Relaxed point defects in Ti2TaMoC4 (I-4m2)

Each is one defect in a periodic cell, named by the atoms that it adds and removes. Nearby atoms may have rearranged, and its site needn't be the most stable one. Unless it was free, the lattice is the bulk crystal's, which may come from another functional.

Cu in place of one Ti atom (C40CuMo10Ta10Ti19), relaxed in r2SCAN:
80
Lattice="-8.7211 4.3606 0 -4.3606 -8.7211 0 4.3606 0 8.7506" pbc="T T T"
Ti -4.364 -8.705 0.009
Ta -6.508 -6.533 0.047
C -4.355 -6.538 0.013
Ti -8.716 -4.355 0.027
Ta -10.923 -2.187 0.032
C -8.715 -2.181 0.043
C -4.353 -2.164 0.038
C -8.721 2.169 0.035
C -4.361 2.184 0.06
C -6.57 -6.536 2.209
Cu -4.347 -6.534 2.193
Mo -10.996 -4.399 2.189
C -8.717 -4.359 2.171
Mo -6.44 -4.329 2.191
C -4.349 -4.319 2.167
Mo -2.228 -4.301 2.186
C -10.866 -2.183 2.202
Ti -8.7 -2.186 2.194
C -6.523 -2.175 2.206
C -2.177 -2.177 2.209
Ti -4.358 -2.122 2.189
Mo -2.119 -0.054 2.192
C -8.721 -0.007 2.169
Mo -6.541 0.008 2.188
C -4.357 0.012 2.174
C -0.006 -0.036 2.171
Ti -8.721 2.127 2.189
C -6.555 2.178 2.209
Ti -4.376 2.188 2.18
Ti -6.515 -6.532 4.346
Ti -2.201 -6.545 4.331
Ta -8.718 -4.366 4.348
C -8.715 -2.18 4.317
C -4.355 -2.167 4.342
C -0.002 -2.188 4.34
C -4.362 2.182 4.334
C -4.359 -6.541 4.364
C -6.534 -4.364 4.41
Ta -4.353 -4.374 4.368
C -2.177 -4.363 4.411
Ti -6.524 -2.188 4.383
Ti -2.18 -2.179 4.395
Ta -8.717 -0.003 4.379
C -6.537 0 4.424
Ta -4.359 0.013 4.388
C -2.176 0.009 4.42
Ta -0.003 0.019 4.381
C 2.177 0.004 4.406
Ti -6.548 2.188 4.383
C -2.174 -6.539 6.548
Mo -8.758 -2.224 6.498
C -6.538 -2.186 6.546
C -2.173 -2.183 6.547
C -6.544 2.187 6.541
Mo -4.31 -6.493 6.632
C -8.721 -4.351 6.575
Ti -6.538 -4.36 6.562
C -4.354 -4.369 6.592
Ti -2.166 -4.362 6.571
C 0.001 -4.368 6.577
Mo -4.354 -2.244 6.568
Mo 0.008 -2.176 6.563
Ti -6.532 -0.012 6.561
C -4.359 0.001 6.581
Ti -2.185 0.014 6.568
C 0.006 0.014 6.585
Ti 2.175 0.007 6.558
Mo -4.372 2.246 6.561
C -2.179 2.188 6.551
C -6.546 -4.356 8.719
C -2.164 -4.36 8.721
Ti 0.011 -4.372 8.749
Ta -2.168 -2.184 8.744
Ta 2.185 -2.177 8.734
C -6.543 -0.005 8.709
Ti -4.36 -0.012 8.741
C -2.179 0.003 8.704
Ti 0.004 0.01 8.748
C 2.186 0.006 8.718
Ta -2.192 2.189 8.742

Cu in place of one Ta atom (C40CuMo10Ta9Ti20), relaxed in r2SCAN:
80
Lattice="-8.7211 4.3606 0 -4.3606 -8.7211 0 4.3606 0 8.7506" pbc="T T T"
Ta -6.524 -6.543 0.003
C -4.356 -6.534 0.035
Ti -8.721 -4.368 0.001
C -8.723 -2.181 0.043
Ta -6.542 -2.168 0.001
C -4.355 -2.167 0.048
Ti -8.719 0.003 0.004
C -8.719 2.176 0.033
Ti -4.351 0.006 0.071
C -4.356 2.175 0.052
C -6.521 -6.543 2.212
Ti -4.353 -6.546 2.226
C -2.188 -6.549 2.21
Mo -10.998 -4.363 2.167
C -8.708 -4.363 2.173
Mo -6.487 -4.355 2.192
C -4.342 -4.357 2.175
Mo -2.184 -4.357 2.199
Ti -8.724 -2.199 2.192
C -6.54 -2.179 2.206
Ti -4.354 -2.168 2.191
C -2.166 -2.169 2.213
Ti 0.001 -2.168 2.233
C -8.737 0.001 2.176
Mo -6.591 0 2.201
C -4.366 0.005 2.182
Mo -2.066 0.005 2.185
C 0.006 0.001 2.157
C -6.553 2.186 2.211
Ti -4.357 2.189 2.199
C -8.724 -2.188 4.328
C -4.353 -2.17 4.335
Ta -4.392 0.005 4.346
C -4.357 2.182 4.33
Ti -2.216 -6.587 4.375
C -4.354 -6.52 4.353
C -10.882 -4.362 4.396
Ta -8.684 -4.364 4.363
C -6.53 -4.363 4.417
C -2.177 -4.359 4.422
Ta -4.353 -4.322 4.399
Ti -6.538 -2.179 4.376
C -0.001 -2.199 4.354
Ti -2.14 -2.132 4.379
Ta -8.724 -0.036 4.394
C -6.547 0.006 4.422
C -2.191 0.005 4.4
Cu 0.014 0.001 4.414
Ti -2.127 2.145 4.375
Ti -6.587 2.219 4.376
C -2.182 -6.551 6.54
C -6.539 -2.178 6.546
C -2.172 -2.164 6.542
C 2.174 -2.169 6.539
Ti -2.163 0.005 6.524
Ti 2.169 0 6.529
Mo -4.356 2.168 6.54
C -2.168 2.17 6.539
Mo -4.351 -6.622 6.578
C -8.718 -4.374 6.568
Ti -6.521 -4.362 6.56
C -4.354 -4.35 6.577
Ti -2.179 -4.359 6.557
C -0.002 -4.364 6.576
Mo -8.724 -2.213 6.551
Mo -4.353 -2.135 6.567
Mo -0.002 -2.088 6.581
Ti -6.553 0.003 6.553
C -4.357 0.013 6.576
C 0.004 0.002 6.603
Ti -8.718 -4.36 8.696
C -6.541 -4.364 8.703
C -2.176 -4.358 8.707
Ti 0.001 -4.354 8.732
Ta -6.547 -2.177 8.749
Ta 2.192 -2.173 8.749
C -6.542 0.005 8.709
C -2.184 0.002 8.719
C 2.194 0.003 8.713
Ta -2.188 2.169 8.75

Cu in place of one Mo atom (C40CuMo9Ta10Ti20), relaxed in r2SCAN:
80
Lattice="-8.7211 4.3606 0 -4.3606 -8.7211 0 4.3606 0 8.7506" pbc="T T T"
C -4.359 -6.546 0.022
Ti -4.358 -4.367 0.006
Ta -10.883 -2.176 0.007
C -8.709 -2.176 0.04
C -4.362 -2.182 0.041
Ta -2.189 -2.182 0.029
Ti -8.716 0.013 0.027
C -8.719 2.187 0.045
C -4.357 2.187 0.086
Ti -4.351 -6.546 2.146
C -2.176 -6.551 2.205
C -6.539 -6.538 2.206
C -8.71 -4.359 2.179
Mo -6.528 -4.434 2.189
C -4.364 -4.366 2.168
Mo -2.218 -4.412 2.196
Mo -10.891 -4.347 2.186
Ti -8.706 -2.181 2.19
C -6.535 -2.182 2.204
Ti -4.357 -2.182 2.195
C -2.18 -2.178 2.207
Ti -0.004 -2.172 2.189
C -8.715 0.002 2.171
Mo -6.49 0.038 2.185
C -4.353 0.007 2.172
C -0.005 0.005 2.166
Mo -2.201 0.08 2.189
C -6.537 2.195 2.21
Ti -4.368 2.188 2.225
C -4.359 -6.543 4.291
C -8.711 -2.184 4.334
C -4.354 -2.181 4.338
C -0.004 -2.177 4.336
C -2.178 -8.708 4.424
Ti -2.193 -6.536 4.403
Ta -8.719 -4.355 4.403
C -6.537 -4.37 4.423
Ta -4.361 -4.382 4.402
C -2.182 -4.362 4.423
Ti -6.527 -2.175 4.355
Ti -2.177 -2.18 4.381
Ta -8.72 -0.008 4.35
C -6.54 0 4.399
Ta -4.357 0.01 4.372
C -2.17 0.004 4.424
Ta 0.006 0.025 4.399
Ti -6.552 2.18 4.368
C -4.362 2.19 4.355
Ti -2.161 2.177 4.424
C -2.115 -6.539 6.549
C -6.516 -2.169 6.539
C -2.178 -2.178 6.549
C 2.162 -2.188 6.545
Cu -4.364 -6.539 6.572
C -8.718 -4.359 6.581
Ti -6.516 -4.416 6.566
Ti -2.237 -4.369 6.555
C 0.012 -4.379 6.582
C -4.356 -4.291 6.573
Mo 0.084 -2.293 6.557
Mo -8.598 -2.095 6.569
Mo -4.436 -2.064 6.56
C 0.002 -0.066 6.574
Ti -6.538 0.002 6.564
C -4.366 0.023 6.591
Ti -2.115 0.013 6.569
Ti 2.162 0.057 6.564
Mo -4.478 2.099 6.567
C -2.239 2.182 6.556
Ta -2.199 -6.534 8.702
Ti -8.718 -4.362 8.728
C -6.533 -4.365 8.703
Ti -4.359 -4.376 8.725
C -2.188 -4.358 8.704
Ta -2.175 -2.176 8.744
C -6.535 0.004 8.729
C -2.167 0.002 8.706
Ti 0.006 0.017 8.726
C 2.179 0.006 8.705
Ta -2.159 2.177 8.726

Cu in place of one C atom (C39CuMo10Ta10Ti20), relaxed in r2SCAN:
80
Lattice="-8.7211 4.3606 0 -4.3606 -8.7211 0 4.3606 0 8.7506" pbc="T T T"
C -4.362 -6.539 0.043
Ti -4.346 -4.363 0.001
Ta -10.911 -2.191 0.011
C -8.716 -2.173 0.042
Ta -6.537 -2.185 0.004
C -4.363 -2.192 0.041
Ta -2.175 -2.168 0.003
C -8.722 2.18 0.046
Ta -6.551 2.195 0.014
C -4.359 2.183 0.031
Cu 0 0 2.101
C -6.55 -6.552 2.206
Ti -4.352 -6.371 2.191
Mo -10.686 -4.371 2.199
C -8.664 -4.359 2.163
Mo -6.602 -4.391 2.193
Mo -2.179 -4.362 2.199
C -4.372 -4.339 2.175
C -10.892 -2.19 2.212
C -6.54 -2.18 2.207
Ti -4.362 -2.217 2.19
C -2.19 -2.171 2.206
Ti -8.718 -2.144 2.189
C -8.709 -0.022 2.172
Mo -6.478 0.03 2.187
C -4.417 -0.002 2.168
Mo -2.396 0.013 2.187
Ti -8.73 2.01 2.19
C -6.532 2.192 2.212
Ti -4.361 2.181 2.188
C -4.362 -6.543 4.334
C -8.714 -2.174 4.339
C -4.367 -2.184 4.339
C 0 -2.179 4.339
C -4.362 2.179 4.346
Ti -2.186 -6.557 4.376
Ta -8.711 -4.368 4.408
C -6.535 -4.355 4.419
Ta -4.342 -4.364 4.391
C -2.182 -4.362 4.43
Ta -0.018 -4.358 4.379
Ti -6.543 -2.175 4.376
Ti -2.171 -2.165 4.369
C -6.543 0 4.421
Ta -4.368 0.007 4.405
C -2.184 -0.006 4.418
C 2.182 0.002 4.418
Ti -6.554 2.191 4.381
Ti -2.17 2.165 4.363
Ta -0.005 0.001 4.545
C -2.183 -6.535 6.549
C -8.717 -4.351 6.543
Ti -6.523 -4.363 6.548
C -6.531 -2.177 6.545
C -2.19 -2.182 6.549
C -6.54 2.173 6.547
C -2.18 2.181 6.544
Mo -4.42 -6.49 6.566
Mo 0.03 -6.465 6.567
Ti -2.181 -4.374 6.557
C 0.001 -4.362 6.588
C -4.356 -4.344 6.584
Mo -0.029 -2.26 6.566
Mo -4.361 -2.181 6.568
Ti -6.541 0.014 6.572
C -4.365 -0.016 6.588
Ti -2.197 0.004 6.579
C -0.005 -0.008 6.606
Ti 2.18 -0.001 6.56
Mo -4.303 2.135 6.565
Ti -8.719 -4.361 8.529
Ta -2.169 -6.552 8.745
C -6.533 -4.355 8.703
Ti -4.353 -4.365 8.724
C -2.182 -4.361 8.709
C -6.537 0.001 8.705
Ti -4.376 0.003 8.736
C -2.181 -0.003 8.708
Ti -0.01 0.006 8.713
C 2.172 -0.003 8.699
